Relaxed structures: NbCr6Ge6

In NbCr6Ge6, a fraction x of the Ge atoms was replaced by Sn. Every composition used one cell of 13 atoms with 6 of these sites, and the atoms and the lattice relaxed.

NbCr6SnGe5 (P-6m2), relaxed in PBEsol (VASP):
{"group": "P-6m2", "cell": {"a": 5.006, "c": 8.357}, "sites": [["Cr", "6n", 0.1706, 0.3413, 0.2553], ["Ge", "1b", 0, 0, 0.5], ["Ge", "1c", "1/3", "2/3", 0], ["Ge", "1d", "1/3", "2/3", 0.5], ["Ge", "2i", "2/3", "1/3", 0.3345], ["Nb", "1e", "2/3", "1/3", 0], ["Sn", "1a", 0, 0, 0]]}

NbCr6Sn3Ge3 (P3m1), relaxed in PBEsol (VASP):
{"group": "P3m1", "cell": {"a": 5.085, "c": 8.624}, "sites": [["Cr", "3d", 0.5002, 0.0005, 0.7513], ["Cr", "3d", 0.5013, 0.0026, 0.2441], ["Ge", "1a", 0, 0, 0.6816], ["Ge", "1b", "1/3", "2/3", 0.4989], ["Ge", "1c", "2/3", "1/3", 0.9977], ["Nb", "1a", 0, 0, 0.9974], ["Sn", "1a", 0, 0, 0.3406], ["Sn", "1b", "1/3", "2/3", 0.9984], ["Sn", "1c", "2/3", "1/3", 0.4994]]}

NbCr6Sn5Ge (P-6m2), relaxed in PBEsol (VASP):
{"group": "P-6m2", "cell": {"a": 5.21, "c": 8.769}, "sites": [["Cr", "6n", 0.5078, 0.0156, 0.2527], ["Ge", "1f", "2/3", "1/3", 0.5], ["Nb", "1a", 0, 0, 0], ["Sn", "1c", "1/3", "2/3", 0], ["Sn", "1d", "1/3", "2/3", 0.5], ["Sn", "1e", "2/3", "1/3", 0], ["Sn", "2g", 0, 0, 0.3294]]}
